Relaxed crystal structures

Mo2RuB2 (P4/mbm), relaxed in r2SCAN:
{"group": "P4/mbm", "cell": {"a": 5.564, "c": 3.586}, "sites": [["Mo", "4h", 0.1707, 0.6707, 0.5], ["Ru", "2a", 0, 0, 0], ["B", "4g", 0.3839, 0.8839, 0]]}

WRuB2 (Pmc21), relaxed in r2SCAN:
{"group": "Pmc2_1", "cell": {"a": 2.957, "b": 4.537, "c": 5.979}, "sites": [["W", "2a", 0, 0.8813, 0.177], ["Ru", "2b", 0.5, 0.6256, 0.8167], ["B", "2a", 0, 0.3695, 0.0289], ["B", "2b", 0.5, 0.1658, 0.9706]]}

WRuB2 (Imm2), relaxed in r2SCAN:
{"group": "Imm2", "cell": {"a": 2.977, "b": 2.873, "c": 10.025}, "sites": [["W", "2a", 0, 0, 0], ["Ru", "2b", 0, 0.5, 0.25], ["B", "2a", 0, 0, 0.4159], ["B", "2b", 0, 0.5, 0.6716]]}

RuB (I41md), relaxed in r2SCAN:
{"group": "I4_1md", "cell": {"a": 2.835, "c": 10.075}, "sites": [["Ru", "4a", 0, 0, 0], ["B", "4a", 0, 0, 0.418]]}

RuB (I41md), relaxed in r2SCAN:
{"group": "I4_1md", "cell": {"a": 2.846, "c": 29.836}, "sites": [["Ru", "4a", 0, 0, 0], ["Ru", "4a", 0, 0, 0.1653], ["Ru", "4a", 0, 0, 0.8331], ["B", "4a", 0, 0, 0.4715], ["B", "4a", 0, 0, 0.6385], ["B", "4a", 0, 0, 0.3056]]}

ReRu2B3 (I41md), relaxed in r2SCAN:
{"group": "I4_1md", "cell": {"a": 2.875, "c": 29.752}, "sites": [["Re", "4a", 0, 0, 0], ["Ru", "4a", 0, 0, 0.1659], ["Ru", "4a", 0, 0, 0.8321], ["B", "4a", 0, 0, 0.472], ["B", "4a", 0, 0, 0.6388], ["B", "4a", 0, 0, 0.3063]]}

ReRu4B5 (Amm2), relaxed in r2SCAN:
{"group": "Amm2", "cell": {"a": 2.869, "b": 2.859, "c": 24.833}, "sites": [["Re", "2a", 0, 0, 0], ["Ru", "2a", 0, 0, 0.5986], ["Ru", "2a", 0, 0, 0.1985], ["Ru", "2a", 0, 0, 0.7996], ["Ru", "2b", 0.5, 0, 0.8992], ["B", "2b", 0.5, 0, 0.4661], ["B", "2b", 0.5, 0, 0.0674], ["B", "2b", 0.5, 0, 0.6666], ["B", "2b", 0.5, 0, 0.2658], ["B", "2a", 0, 0, 0.3663]]}

RuOsB2 (Imm2), relaxed in r2SCAN:
{"group": "Imm2", "cell": {"a": 2.862, "b": 2.858, "c": 29.932}, "sites": [["Os", "2a", 0, 0, 0], ["Os", "2a", 0, 0, 0.1653], ["Ru", "2a", 0, 0, 0.8331], ["Os", "2b", 0, 0.5, 0.2504], ["Ru", "2b", 0, 0.5, 0.4151], ["Ru", "2b", 0, 0.5, 0.0829], ["B", "2a", 0, 0, 0.4714], ["B", "2a", 0, 0, 0.6382], ["B", "2a", 0, 0, 0.3061], ["B", "2b", 0, 0.5, 0.7219], ["B", "2b", 0, 0.5, 0.8885], ["B", "2b", 0, 0.5, 0.5553]]}
